Relaxed surfaces of KGdC2O6 (C2/c)

Miller indices refer to the conventional cell with roughly a = 8.4 Å, b = 9.7 Å, c = 7.0 Å, beta = 110.3°. A slab's termination, or an adsorbate's site, needn't be the most stable one. Unless it was free, the lattice is the bulk crystal's, which may come from another functional.

A (001) slab (8 C, 4 Gd, 4 K and 24 O atoms), relaxed in r2SCAN:
40
Lattice="6.4283 0 0 -0.8601 6.3705 0 0 0 27.1732" pbc="T T F"
O 4.115 5.964 7.74
O 2.667 3.159 7.891
O 0.623 3.931 8.414
C 1.876 3.844 8.62
C 5.377 0.335 8.711
K 2.274 0.565 8.701
O 5.048 1.571 8.816
Gd 4.765 3.914 8.78
O 2.428 4.511 9.611
O 5.249 6.133 9.621
O 2.067 2.031 11.074
O 4.764 3.664 11.051
O 3.093 0.167 11.751
K 5.938 1.225 11.931
C 2.811 1.393 11.899
Gd 2.484 4.251 11.943
C 5.372 4.299 12.027
O 0.191 4.178 12.186
O 4.631 4.982 12.811
O 3.316 2.081 12.886
O 2.253 4.289 14.288
O 0.937 1.388 14.364
O 5.378 2.192 14.987
C 0.197 2.071 15.147
Gd 3.085 2.119 15.231
K -0.37 5.146 15.244
C 2.757 4.978 15.275
O 2.476 6.204 15.424
O 0.805 2.706 16.123
O 3.502 4.339 16.1
O 0.319 0.237 17.554
O 3.141 1.86 17.563
Gd 0.804 2.456 18.394
O 0.521 4.8 18.359
K 3.293 5.806 18.473
C 0.192 6.035 18.463
C 3.693 2.527 18.555
O 4.945 2.44 18.761
O 2.902 3.212 19.283
O 1.454 0.406 19.434

A (22-1) slab (16 C, 8 Gd, 8 K and 48 O atoms), relaxed in r2SCAN:
80
Lattice="6.4283 0 0 2.3546 13.3156 0 0 0 26.941" pbc="T T F"
O 7.262 7.081 7.931
O 3.809 4.762 7.964
O 7.074 13.167 8.094
O 2.338 3.114 8.342
O 4.955 9.997 8.274
O 0.326 0.779 8.403
C 5.499 0.818 8.551
K 3.499 7.407 8.632
C 2.944 4.234 8.681
K 6.307 4.392 8.651
O 2.904 10.788 8.733
C 4.166 10.91 8.69
Gd 2.615 0.998 8.833
C 6.842 7.559 8.988
Gd 7.037 10.97 9.046
O 4.887 1.779 9.143
O 4.75 12.006 9.131
O 7.267 8.746 9.446
O 2.546 4.776 9.8
O 6.009 6.967 9.79
O 7.567 12.308 10.912
O 2.418 1.083 11.015
O 6.199 10.625 11.274
O 2.33 7.289 11.358
O 6.557 4.038 11.505
Gd 6.436 8.254 11.703
O 4.148 8.562 11.66
C 6.797 11.691 11.746
C 2.897 8.386 11.765
K 5.167 1.687 11.929
K 3.676 11.601 11.927
C 5.824 4.944 12.032
Gd 2.279 5.027 12.001
C 2.04 1.579 12.143
O 4.578 4.798 12.211
O 2.126 9.295 12.246
O 6.433 6.026 12.446
O 2.501 2.717 12.536
O 1.257 0.934 12.908
O 6.592 12.101 12.914
O 2.702 6.373 14.033
O 6.149 8.521 14.028
O 1.457 4.591 14.406
O 3.954 1.281 14.494
O 5.809 2.508 14.728
O 4.187 11.328 14.695
C 1.919 5.729 14.798
Gd 1.679 2.28 14.94
C 4.563 2.363 14.908
K 5.22 5.62 15.011
K 2.637 9.023 15.013
C 5.943 8.931 15.196
C 3.415 12.237 15.176
Gd 6.305 12.369 15.238
O 2.165 12.06 15.281
O 3.83 3.269 15.435
O 1.627 0.018 15.584
O 6.542 9.997 15.667
O 1.541 6.225 15.925
O 5.173 8.315 16.029
O 1.412 2.533 17.14
O 4.378 0.34 17.15
O 5.474 11.877 17.495
O 5.499 5.529 17.797
O 1.562 8.618 17.811
Gd 5.703 9.653 17.896
C 5.899 13.064 17.953
Gd 1.343 6.31 18.107
O 3.408 9.835 18.209
K 4.081 2.915 18.289
C 1.015 3.074 18.26
C 2.146 9.713 18.252
K 2.813 13.217 18.309
C 4.887 6.489 18.39
O 3.632 6.529 18.537
O 1.621 4.194 18.598
O 7.786 10.626 18.668
O 5.667 7.456 18.847
O 3.123 0.227 19.009
O 6.579 2.546 18.977

A (110) slab (8 C, 4 Gd, 4 K and 24 O atoms), relaxed in r2SCAN:
40
Lattice="6.4283 0 0 -1.6068 6.7743 0 0 0 28.4928" pbc="T T F"
O 3.544 3.306 7.893
K -0.313 3.465 8.709
C 3.041 3.169 9.004
O 2.137 2.31 9.354
O 1.103 5.626 9.572
O 3.459 3.932 10.048
O -0.977 6.078 10.281
C 0.284 6.2 10.371
Gd 3.148 6.068 10.721
O 4.851 1.619 10.874
O 2.429 0.105 11.356
O 0.21 2.743 11.628
Gd 2.505 2.421 11.658
C 5.414 2.435 11.729
O 2.3 4.659 12.503
O 4.662 2.94 12.637
O 3.665 6.312 12.997
C 2.882 5.377 13.428
K -0.245 5.245 13.476
O 2.17 1.582 13.842
O 2.652 5.196 14.648
K 5.068 1.532 15.015
C 1.94 1.401 15.063
O 1.159 0.466 15.494
O 0.16 3.838 15.854
O 2.523 2.119 15.987
C -0.592 4.343 16.762
Gd 2.318 4.357 16.832
O 4.612 4.035 16.863
O 2.393 6.673 17.135
O -0.028 5.159 17.616
Gd 1.676 0.71 17.77
C 4.539 0.578 18.12
O 5.8 0.7 18.209
O 1.364 2.845 18.442
O 3.721 1.152 18.919
O 2.685 4.469 19.137
C 1.781 3.61 19.486
K 5.135 3.314 19.782
O 1.278 3.473 20.598

A (10-1) slab (16 C, 8 Gd, 8 K and 48 O atoms), relaxed in r2SCAN:
80
Lattice="8.8739 0 0 0 9.6801 0 0 0 28.327" pbc="T T F"
O 5.115 1.767 7.982
O 0.679 3.048 7.981
O 1.764 1.103 8.329
O 6.203 3.712 8.327
C 1.686 2.396 8.413
C 6.124 2.419 8.412
O 7.094 1.804 9.006
O 2.656 3.011 9.007
K 3.665 5.363 9.362
K 8.102 9.131 9.359
Gd 3.721 1.042 9.593
Gd 8.158 3.773 9.593
O 1.106 5.279 10.282
O 5.543 9.214 10.279
O 7.929 6.032 10.614
O 3.492 8.462 10.614
C 0.352 6.214 10.716
C 4.789 8.28 10.714
O 0.248 2.373 11.098
O 4.686 2.441 11.098
O 5.231 7.197 11.202
O 0.795 7.296 11.203
O 2.031 1.039 11.255
O 6.467 3.777 11.254
C 0.759 1.251 11.401
C 5.196 3.564 11.402
O 0.071 0.296 11.895
O 4.507 4.517 11.898
K 6.474 1.099 12.622
K 2.036 3.714 12.622
Gd 6.46 5.833 12.559
Gd 2.023 8.662 12.559
O 4.001 0.071 13.387
O 8.439 4.745 13.387
O 2.852 6.816 13.734
O 7.289 7.68 13.733
C 3.48 1.082 13.989
O 2.181 1.152 14.001
O 6.618 3.664 14.001
C 7.917 3.733 13.99
C 3.572 5.922 14.279
O 4.87 5.992 14.267
O 0.433 8.504 14.267
C 8.008 8.573 14.278
O 4.199 1.976 14.534
O 8.635 2.84 14.535
O 3.05 4.911 14.882
O 7.486 9.585 14.881
K 0.577 5.939 15.647
K 5.015 8.554 15.646
Gd 0.591 0.993 15.709
Gd 5.028 3.822 15.709
O 6.98 5.136 16.373
O 2.544 9.357 16.37
C 6.292 6.091 16.867
C 1.855 8.404 16.866
O 5.02 5.879 17.013
O 0.584 8.617 17.014
O 1.82 2.357 17.067
O 6.256 2.456 17.066
O 6.803 7.213 17.17
O 2.365 7.281 17.17
C 6.699 1.374 17.553
C 2.262 3.44 17.554
O 7.996 1.192 17.654
O 3.559 3.622 17.654
O 5.945 0.439 17.987
O 1.508 4.374 17.989
Gd 3.33 5.882 18.675
Gd 7.767 8.613 18.675
K 3.386 0.523 18.907
K 7.823 4.291 18.909
O 8.831 6.644 19.263
O 4.395 7.851 19.261
O 5.287 5.943 19.94
C 5.365 7.236 19.855
C 0.927 7.259 19.856
O 0.848 8.552 19.942
O 1.936 6.608 20.286
O 6.372 7.888 20.287
